Relaxed structures from a DFT study of C on N's site at the prismatic stacking fault on (11-20) in AlN (P63mc)

They can include metastable forms and reference structures, such as a clean host or a free molecule. Learned potentials proposed many of the starting structures, and made any amorphous part.

A guest at one site (Al120CN119, charge -1), relaxed in r2SCAN:
240
Lattice="9.9579 0 0 0 10.7633 0 -2.4895 0 23.4933" pbc="T T T"
Al 0.087 0.894 0.718
C 3.07 0.894 0.718
Al 4.979 0.894 0.718
N 8.113 0.895 0.718
N 0.607 4.479 0.718
Al 2.512 4.463 0.718
N 5.58 4.479 0.718
Al 7.479 4.483 0.718
Al 0.017 6.271 0.718
N 3.09 6.266 0.718
Al 4.989 6.271 0.718
N 8.072 6.278 0.718
N 0.578 9.827 0.718
N 5.624 9.849 0.718
Al 2.5 9.858 0.718
Al 7.509 9.869 0.718
N 0.578 1.809 2.306
Al 2.5 1.793 2.275
N 5.623 1.798 2.286
Al 7.509 1.791 2.267
Al 0.014 3.59 2.276
N 3.094 3.611 2.3
Al 4.991 3.573 2.272
N 8.075 3.599 2.275
N 0.601 7.161 2.278
Al 2.504 7.16 2.274
N 5.582 7.168 2.274
Al 7.479 7.175 2.27
N 3.094 8.933 2.286
Al 0.014 8.959 2.273
Al 4.99 8.971 2.259
N 8.075 8.962 2.284
Al 0.013 0.896 3.831
Al 4.989 0.902 3.813
N 8.074 0.892 3.839
N 0.6 4.488 3.839
Al 2.501 4.488 3.834
N 5.581 4.484 3.833
Al 7.478 4.484 3.823
Al 0.01 6.276 3.827
N 3.091 6.278 3.842
Al 4.988 6.275 3.823
N 8.068 6.279 3.832
N 0.606 9.864 3.829
Al 2.511 9.873 3.81
N 5.578 9.864 3.827
Al 7.477 9.867 3.822
N 3.093 0.903 3.865
N 0.599 1.793 5.397
Al 2.5 1.797 5.39
N 5.58 1.792 5.388
Al 7.477 1.795 5.376
Al 0.01 3.584 5.38
N 3.088 3.593 5.397
Al 4.988 3.584 5.377
N 8.067 3.59 5.386
N 0.598 7.175 5.387
Al 2.5 7.184 5.378
N 5.578 7.175 5.385
Al 7.477 7.18 5.376
Al 0.012 8.971 5.374
N 3.087 8.975 5.387
Al 4.986 8.97 5.372
N 8.068 8.972 5.386
Al 0.005 0.889 6.932
Al 4.984 0.889 6.927
N 8.065 0.905 6.941
N 0.596 4.48 6.941
Al 2.495 4.498 6.932
N 5.576 4.479 6.939
Al 7.474 4.495 6.927
Al 0.006 6.271 6.928
N 3.086 6.29 6.94
Al 4.984 6.271 6.927
N 8.065 6.288 6.937
N 0.597 9.86 6.939
Al 2.496 9.88 6.927
N 5.576 9.86 6.936
Al 7.474 9.877 6.927
N 3.087 0.907 6.952
N 0.603 1.788 8.491
Al 2.495 1.818 8.494
N 5.582 1.787 8.488
Al 7.474 1.817 8.488
Al 0.006 3.568 8.489
N 3.092 3.6 8.491
Al 4.985 3.568 8.488
N 8.071 3.598 8.487
N 0.603 7.169 8.487
Al 2.495 7.2 8.489
N 5.582 7.169 8.486
Al 7.474 7.199 8.487
Al 0.006 8.95 8.487
N 3.092 8.981 8.488
Al 4.984 8.95 8.486
N 8.071 8.98 8.486
Al 0.01 0.895 10.009
Al 4.99 0.895 10.008
N 3.094 0.963 10.017
N 8.072 0.962 10.012
N 0.604 4.425 10.013
N 5.583 4.424 10.012
Al 2.5 4.492 10.01
Al 7.479 4.491 10.007
Al 0.011 6.278 10.008
N 3.094 6.345 10.013
Al 4.99 6.278 10.007
N 8.073 6.344 10.012
N 0.604 9.804 10.012
N 5.583 9.804 10.012
Al 2.501 9.872 10.008
Al 7.479 9.871 10.007
Al 2.5 0.894 11.815
Al 7.479 0.894 11.813
N 0.604 0.961 11.813
N 5.583 0.961 11.813
N 3.093 4.425 11.814
N 8.072 4.424 11.813
Al 0.01 4.491 11.813
Al 4.989 4.491 11.813
N 0.604 6.345 11.813
Al 2.5 6.278 11.814
N 5.583 6.345 11.813
Al 7.479 6.277 11.813
N 3.093 9.804 11.814
N 8.072 9.804 11.813
Al 0.011 9.871 11.813
Al 4.989 9.872 11.813
Al 0.004 1.818 13.332
N 3.091 1.788 13.339
Al 4.983 1.817 13.333
N 8.069 1.787 13.337
N 0.601 3.599 13.337
Al 2.494 3.569 13.334
N 5.58 3.599 13.338
Al 7.472 3.568 13.333
Al 0.004 7.2 13.334
N 3.091 7.169 13.34
Al 4.983 7.199 13.334
N 8.069 7.169 13.338
Al 2.493 8.95 13.335
Al 7.472 8.95 13.334
N 0.601 8.98 13.339
N 5.58 8.98 13.339
N 0.594 0.907 14.883
Al 2.492 0.889 14.893
N 5.572 0.906 14.886
Al 7.471 0.889 14.891
Al 0.003 4.497 14.891
N 3.083 4.479 14.887
Al 4.982 4.496 14.893
N 8.062 4.479 14.885
N 0.594 6.289 14.886
Al 2.492 6.271 14.894
N 5.573 6.288 14.887
Al 7.471 6.271 14.893
Al 0.003 9.879 14.893
N 3.083 9.861 14.888
Al 4.982 9.878 14.894
N 8.062 9.861 14.887
Al 0.006 1.799 16.439
N 3.085 1.793 16.437
Al 4.984 1.798 16.444
N 8.063 1.794 16.434
N 0.595 3.593 16.434
Al 2.495 3.587 16.445
N 5.574 3.592 16.438
Al 7.474 3.587 16.443
Al 0.006 7.181 16.444
N 3.085 7.175 16.439
Al 4.985 7.18 16.446
N 8.063 7.175 16.437
N 0.595 8.974 16.437
Al 2.495 8.969 16.447
N 5.574 8.973 16.438
Al 7.474 8.969 16.445
N 0.597 0.9 17.978
Al 2.496 0.898 18
N 5.575 0.899 17.989
Al 7.475 0.898 17.994
N -1.894 4.487 17.989
Al 0.007 4.489 17.994
N 3.087 4.486 17.992
Al 4.986 4.486 18
N 0.596 6.283 17.99
Al 2.496 6.28 18
N 5.575 6.281 17.993
Al 7.475 6.28 17.998
N -1.893 9.867 17.991
Al 0.008 9.871 18
N 3.086 9.866 17.994
Al 4.986 9.869 18
N -1.891 1.795 19.533
Al 0.01 1.795 19.54
N 3.09 1.795 19.542
N 0.599 3.591 19.533
N 5.578 3.588 19.545
Al 7.478 3.586 19.55
N -1.892 7.178 19.543
N 3.088 7.177 19.546
N 0.598 8.973 19.543
N 5.579 8.97 19.544
Al 4.987 1.793 19.554
Al 2.499 3.586 19.553
Al 0.01 7.181 19.552
Al 4.987 7.178 19.554
Al 2.496 8.972 19.558
Al 7.48 8.973 19.555
N 0.603 0.902 21.064
Al 2.5 0.902 21.116
N 5.584 0.891 21.09
Al 7.481 0.897 21.098
N -1.89 4.489 21.09
Al 0.012 4.487 21.095
N 3.092 4.485 21.097
Al 4.988 4.483 21.107
N 0.601 6.277 21.088
Al 2.499 6.276 21.107
N 5.578 6.278 21.098
Al 7.478 6.277 21.102
N -1.884 9.865 21.101
Al 0.021 9.873 21.119
N 3.089 9.865 21.103
Al 4.988 9.866 21.108
N -1.911 1.809 22.624
N 3.134 1.799 22.644
N 0.604 3.61 22.63
N 0.604 8.932 22.644
N 5.585 8.962 22.646
Al 0.01 1.793 22.654
Al 5.019 1.79 22.663
Al 2.501 3.573 22.658
N 5.585 3.598 22.655
Al 7.482 3.59 22.653
N -1.888 7.162 22.652
Al 0.014 7.16 22.655
N 3.093 7.168 22.656
Al 4.99 7.175 22.659
Al 2.501 8.971 22.671
Al 7.483 8.96 22.657

A guest at one site (Al120CN119, charge -1), relaxed in r2SCAN:
240
Lattice="9.9579 0 0 0 10.7633 0 -2.4895 0 23.4933" pbc="T T T"
Al 0.015 0.887 0.72
N 3.094 0.86 0.733
Al 4.991 0.899 0.706
N 8.075 0.889 0.731
Al 2.5 4.484 0.723
N 5.624 4.489 0.733
Al 7.509 4.481 0.714
Al 0.014 6.281 0.723
N 3.094 6.301 0.746
Al 4.991 6.264 0.719
N 8.075 6.289 0.721
N 0.602 9.853 0.725
Al 2.504 9.851 0.721
N 5.582 9.859 0.721
Al 7.48 9.866 0.718
N 0.579 4.5 0.752
N 0.606 1.792 2.276
Al 2.511 1.8 2.257
N 5.579 1.793 2.274
Al 7.478 1.794 2.269
Al 0.013 3.588 2.278
N 3.093 3.594 2.313
Al 4.99 3.593 2.26
N 8.074 3.582 2.287
N 0.6 7.179 2.286
Al 2.501 7.179 2.281
N 5.582 7.176 2.28
Al 7.478 7.175 2.269
Al 0.01 8.967 2.274
N 3.091 8.968 2.289
Al 4.989 8.967 2.27
N 8.068 8.969 2.279
Al 0.012 0.9 3.821
N 3.088 0.901 3.833
Al 4.986 0.9 3.819
N 8.069 0.898 3.832
N 0.599 4.486 3.843
Al 2.5 4.487 3.837
N 5.58 4.485 3.834
Al 7.477 4.484 3.823
Al 0.01 6.277 3.827
N 3.089 6.282 3.843
Al 4.988 6.277 3.824
N 8.068 6.28 3.832
N 0.598 9.868 3.833
Al 2.5 9.873 3.825
N 5.578 9.868 3.83
Al 7.477 9.869 3.823
N 0.597 1.793 5.387
Al 2.498 1.8 5.377
N 5.576 1.792 5.384
Al 7.476 1.798 5.376
Al 0.007 3.587 5.382
N 3.087 3.592 5.4
Al 4.986 3.588 5.377
N 8.065 3.591 5.389
N 0.596 7.176 5.389
Al 2.497 7.182 5.382
N 5.576 7.176 5.387
Al 7.476 7.179 5.376
Al 0.008 8.97 5.378
N 3.086 8.976 5.388
Al 4.986 8.97 5.376
N 8.065 8.973 5.385
Al 0.005 0.89 6.929
N 3.085 0.907 6.939
Al 4.983 0.89 6.927
N 8.064 0.906 6.937
N 0.595 4.48 6.942
Al 2.494 4.497 6.935
N 5.575 4.479 6.939
Al 7.472 4.496 6.929
Al 0.004 6.271 6.93
N 3.085 6.29 6.942
Al 4.983 6.271 6.929
N 8.064 6.289 6.937
N 0.595 9.861 6.938
Al 2.494 9.88 6.93
N 5.574 9.861 6.937
Al 7.473 9.878 6.928
N 0.602 1.787 8.486
Al 2.495 1.818 8.489
N 5.581 1.787 8.485
Al 7.473 1.817 8.488
Al 0.005 3.568 8.49
N 3.092 3.599 8.491
Al 4.984 3.569 8.489
N 8.07 3.598 8.487
N 0.602 7.17 8.487
Al 2.494 7.2 8.491
N 5.581 7.17 8.486
Al 7.473 7.199 8.488
Al 0.005 8.951 8.489
N 3.092 8.981 8.487
Al 4.984 8.951 8.488
N 8.07 8.981 8.485
Al 0.011 0.896 10.009
Al 4.99 0.896 10.009
N 3.094 0.963 10.012
N 8.073 0.962 10.011
N 0.604 4.424 10.011
N 5.583 4.424 10.011
Al 2.5 4.491 10.011
Al 7.479 4.491 10.008
Al 0.011 6.278 10.009
N 3.094 6.345 10.013
Al 4.99 6.278 10.009
N 8.072 6.345 10.011
N 0.604 9.806 10.011
N 5.583 9.805 10.011
Al 2.5 9.873 10.01
Al 7.479 9.872 10.008
Al 2.5 0.896 11.815
Al 7.479 0.895 11.814
N 0.604 0.962 11.812
N 5.583 0.962 11.812
N 3.094 4.424 11.813
N 8.072 4.424 11.811
Al 0.01 4.491 11.813
Al 4.99 4.491 11.814
N 0.604 6.345 11.811
Al 2.5 6.278 11.815
N 5.583 6.345 11.812
Al 7.479 6.277 11.814
N 3.094 9.805 11.813
N 8.072 9.805 11.812
Al 0.011 9.873 11.814
Al 4.99 9.872 11.815
Al 0.005 1.818 13.335
N 3.092 1.787 13.338
Al 4.984 1.817 13.335
N 8.07 1.787 13.337
N 0.602 3.599 13.333
Al 2.494 3.569 13.335
N 5.581 3.598 13.337
Al 7.473 3.568 13.333
Al 0.005 7.2 13.333
N 3.092 7.17 13.338
Al 4.984 7.199 13.335
N 8.07 7.17 13.336
N 0.602 8.981 13.337
Al 2.495 8.951 13.336
N 5.581 8.981 13.338
Al 7.473 8.95 13.334
N 0.595 0.907 14.885
Al 2.494 0.89 14.896
N 5.574 0.906 14.886
Al 7.473 0.889 14.895
Al 0.004 4.497 14.888
N 3.085 4.479 14.885
Al 4.983 4.496 14.894
N 8.063 4.479 14.881
N 0.595 6.289 14.882
Al 2.494 6.271 14.895
N 5.574 6.288 14.886
Al 7.473 6.271 14.893
Al 0.005 9.879 14.894
N 3.085 9.861 14.887
Al 4.983 9.878 14.895
N 8.064 9.861 14.885
Al 0.009 1.8 16.447
N 3.087 1.792 16.439
Al 4.987 1.798 16.447
N 8.066 1.793 16.437
N 0.598 3.592 16.424
Al 2.497 3.587 16.447
N 5.576 3.591 16.435
Al 7.476 3.587 16.441
Al 0.008 7.181 16.441
N 3.087 7.175 16.437
Al 4.987 7.179 16.447
N 8.065 7.176 16.435
N 0.597 8.976 16.435
Al 2.497 8.969 16.447
N 5.576 8.973 16.438
Al 7.476 8.969 16.445
N 0.598 0.901 17.991
Al 2.496 0.899 18.004
N 5.579 0.898 17.992
Al 7.481 0.9 18.002
N -1.891 4.485 17.981
Al 0.011 4.487 17.987
N 3.091 4.485 17.989
Al 4.987 4.484 18
N 0.599 6.282 17.981
Al 2.499 6.277 18
N 5.578 6.279 17.992
Al 7.478 6.277 17.997
N -1.891 9.868 17.991
Al 0.01 9.873 17.998
N 3.089 9.867 17.993
Al 4.988 9.869 18
N -1.883 1.792 19.547
N 3.089 1.793 19.55
N 0.604 3.594 19.511
N 5.585 3.582 19.537
Al 7.482 3.588 19.545
N -1.889 7.179 19.537
Al 0.012 7.178 19.542
N 3.092 7.176 19.544
N 0.602 8.968 19.534
N 5.579 8.969 19.544
Al 7.479 8.967 19.549
Al 0.022 1.8 19.566
Al 4.988 1.794 19.554
Al 2.5 3.593 19.563
Al 4.989 7.174 19.554
Al 2.499 8.967 19.554
N 0.605 0.86 21.091
Al 2.501 0.899 21.117
N 5.586 0.889 21.093
Al 7.483 0.887 21.104
N -1.911 4.5 21.071
Al 0.011 4.484 21.101
N 3.134 4.489 21.091
Al 5.02 4.481 21.109
N 0.605 6.301 21.077
Al 2.502 6.264 21.104
N 5.586 6.289 21.102
Al 7.483 6.281 21.1
N -1.888 9.853 21.099
Al 0.015 9.851 21.102
N 3.093 9.859 21.103
Al 4.99 9.866 21.106
N -1.911 1.755 22.658
Al 0.011 1.786 22.658
N 3.134 1.777 22.658
Al 5.02 1.796 22.658
C 0.581 3.585 22.658
Al 2.49 3.585 22.658
N 5.624 3.586 22.658
Al 7.556 3.585 22.658
N -1.882 7.17 22.658
Al 0.023 7.154 22.658
N 3.091 7.17 22.658
Al 4.99 7.174 22.658
N 0.601 8.957 22.658
Al 2.5 8.962 22.658
N 5.583 8.969 22.658
Al 7.485 8.962 22.658
